Relaxed surfaces of AlMgPd2 (Fm-3m)

Miller indices refer to the conventional cell with roughly a = 6.2 Å. A slab's termination, or an adsorbate's site, needn't be the most stable one. Unless it was free, the lattice is the bulk crystal's, which may come from another functional.

A (110) slab (7 Al, 7 Mg and 14 Pd atoms), relaxed in r2SCAN:
28
Lattice="4.3766 0 0 0 6.1894 0 0 0 27.4497" pbc="T T F"
Mg 0 3.095 6.953
Al 0 0 7.221
Pd 2.188 1.47 7.308
Pd 2.188 4.719 7.308
Al 2.188 3.095 9.303
Mg 2.188 0 9.423
Pd 0 1.577 9.357
Pd 0 4.613 9.357
Al 0 0 11.539
Pd 2.188 1.562 11.534
Mg 0 3.095 11.547
Pd 2.188 4.627 11.534
Mg 2.188 0 13.725
Pd 0 1.548 13.725
Al 2.188 3.095 13.725
Pd 0 4.641 13.725
Al 0 0 15.91
Pd 2.188 1.562 15.916
Mg 0 3.095 15.903
Pd 2.188 4.627 15.916
Mg 2.188 0 18.027
Pd 0 1.577 18.093
Al 2.188 3.095 18.147
Pd 0 4.613 18.093
Pd 2.188 1.47 20.142
Pd 2.188 4.719 20.142
Al 0 0 20.229
Mg 0 3.095 20.497

A (331) slab (16 Al, 16 Mg and 32 Pd atoms), relaxed in r2SCAN:
64
Lattice="4.3766 0 0 0 19.0771 0 0 0 25.6796" pbc="T T F"
Mg 0 3.029 7.256
Pd 2.188 1.453 7.771
Pd 0 10.936 7.765
Al 0 0.014 7.962
Al 2.188 9.589 8.007
Mg 2.188 6.49 8.293
Pd 0 8.108 8.369
Mg 0 16.035 8.351
Pd 2.188 17.671 8.353
Pd 0 5.049 9.026
Pd 2.188 14.529 9.04
Al 0 13.045 9.231
Al 2.188 3.562 9.277
Pd 2.188 11.635 9.606
Pd 0 2.037 9.731
Mg 2.188 0.499 10.126
Mg 0 10.065 10.101
Pd 2.188 8.508 10.397
Pd 0 18.046 10.39
Al 2.188 16.535 10.63
Al 0 7.054 10.68
Pd 2.188 5.578 11.035
Pd 0 15.055 11.016
Mg 2.188 13.554 11.436
Mg 0 4.051 11.452
Pd 2.188 2.55 11.785
Pd 0 12.082 11.797
Al 2.188 10.546 12.107
Al 0 0.976 12.165
Pd 0 9.043 12.526
Pd 2.188 18.513 12.523
Mg 0 17.035 12.819
Mg 2.188 7.564 12.86
Pd 0 6.086 13.156
Pd 2.188 15.556 13.153
Al 2.188 4.546 13.514
Al 0 14.053 13.572
Pd 0 2.972 13.894
Pd 2.188 12.518 13.883
Mg 2.188 1.471 14.228
Mg 0 11.046 14.244
Pd 0 19.022 14.645
Pd 2.188 9.544 14.664
Al 0 8.065 15.05
Al 2.188 17.546 15
Pd 2.188 6.553 15.289
Pd 0 16.091 15.282
Mg 0 5.024 15.553
Mg 2.188 14.534 15.578
Pd 2.188 3.485 15.948
Pd 0 12.964 16.074
Al 0 1.96 16.402
Al 2.188 11.554 16.449
Pd 0 10.07 16.639
Pd 2.188 0.473 16.653
Pd 0 6.928 17.327
Mg 2.188 8.565 17.329
Pd 2.188 16.491 17.311
Mg 0 18.109 17.387
Al 2.188 5.509 17.717
Al 0 15.01 17.672
Pd 0 4.07 17.908
Pd 2.188 13.663 17.915
Mg 2.188 2.493 18.424

A (111) slab (4 Al, 4 Mg and 8 Pd atoms), relaxed in r2SCAN with the first 6 atoms held:
16
Lattice="4.3766 0 0 -2.1883 3.7902 0 0 0 27.7205" pbc="T T F"
Pd 0 0 11.627
Al 0 2.527 12.52
Pd 2.188 1.263 13.414
Mg 0 0 14.307
Pd 0 2.527 15.2
Al 2.188 1.263 16.094
Mg 0 2.527 7.162
Pd 2.188 1.263 8.196
Al 0 0 8.909
Pd 0 2.527 9.857
Mg 2.188 1.263 10.775
Pd 0 0 16.971
Mg 0 2.527 17.831
Pd 2.188 1.263 18.842
Al 0 0 19.665
Pd 0 2.527 20.313

A (221) slab (10 Al, 10 Mg and 20 Pd atoms), relaxed in r2SCAN:
40
Lattice="4.3766 0 0 0 13.1297 0 0 0 24.6357" pbc="T T F"
Pd 2.188 1.371 7.467
Mg 2.188 6.626 7.695
Al 0 0.058 7.84
Pd 0 5.084 8.365
Mg 0 10.143 8.413
Pd 2.188 11.754 8.356
Al 2.188 3.631 8.679
Pd 0 2.262 9.225
Pd 2.188 8.801 9.275
Al 0 7.334 9.639
Mg 2.188 0.742 9.878
Pd 2.188 5.864 10.247
Pd 0 12.346 10.33
Mg 0 4.398 10.824
Al 2.188 10.932 10.777
Pd 2.188 2.965 11.297
Pd 0 9.512 11.254
Al 0 1.437 11.787
Mg 2.188 8.05 11.764
Pd 0 6.623 12.249
Pd 2.188 13.072 12.386
Al 2.188 5.128 12.849
Mg 0 11.644 12.871
Pd 0 3.6 13.339
Pd 2.188 10.182 13.381
Mg 2.188 2.166 13.811
Al 0 8.762 13.859
Pd 2.188 7.348 14.306
Pd 0 0.701 14.388
Mg 0 5.823 14.757
Al 2.188 12.36 14.997
Pd 2.188 4.303 15.411
Pd 0 10.893 15.36
Al 0 2.934 15.957
Mg 2.188 9.552 16.223
Pd 2.188 1.481 16.271
Pd 0 7.941 16.28
Al 2.188 6.507 16.795
Mg 0 13.069 16.941
Pd 0 5.193 17.168
